Relaxed structures: Cmcm CrB(010) on P-6m2 WC(10-10)

1 cell of CrB(010) on 1 of WC(10-10), with [001] along [0001]; the film is strained by +0.0% and −2.3% in the plane and +0.7% along its normal. The learned potential PET-MAD placed the film on the substrate, for up to three pairs of terminations. DFT then relaxed up to 6 Å on each side of the interface, with the rest of the substrate held and the rest of the film rigid, and the same atoms of each slab alone.

The interface (6 B, 5 C, 6 Cr and 5 W atoms), relaxed in r2SCAN+rVV10:
22
Lattice="2.8329 0 0 0 2.9049 0 0 0 35.84" pbc="T T F"
W 2.83 2.905 6.719
C 1.413 1.452 7.445
W 2.831 1.453 9.15
C 1.411 0 10.006
W 0 0 11.68
C 1.416 1.453 12.519
W 0 1.452 14.196
C 1.417 0 15.04
W 0 0 16.72
C 1.417 1.452 17.536
Cr 0.001 1.452 19.07
B 1.417 2.905 19.785
B 0.001 2.905 20.765
Cr 1.417 1.452 21.426
Cr 0.001 2.905 23.039
B 1.417 1.452 23.674
B 0.001 1.452 24.697
Cr 1.417 0 25.323
Cr 0.001 1.454 26.931
B 1.417 0 27.588
B 0.001 2.902 28.686
Cr 1.416 1.451 29.112

The strained slab of Cmcm CrB(010) alone (6 B and 6 Cr atoms), relaxed in r2SCAN+rVV10:
12
Lattice="2.8329 0 0 0 2.9049 0 0 0 23.04" pbc="T T F"
Cr 0.001 1.451 6.584
B 1.417 2.904 7.004
B 0 2.903 8.082
Cr 1.417 1.45 8.762
Cr 0 2.903 10.367
B 1.417 1.45 11.01
B 0 1.45 12.033
Cr 1.417 2.903 12.659
Cr 0.001 1.453 14.267
B 1.417 2.904 14.924
B 0.001 2.901 16.021
Cr 1.416 1.449 16.448
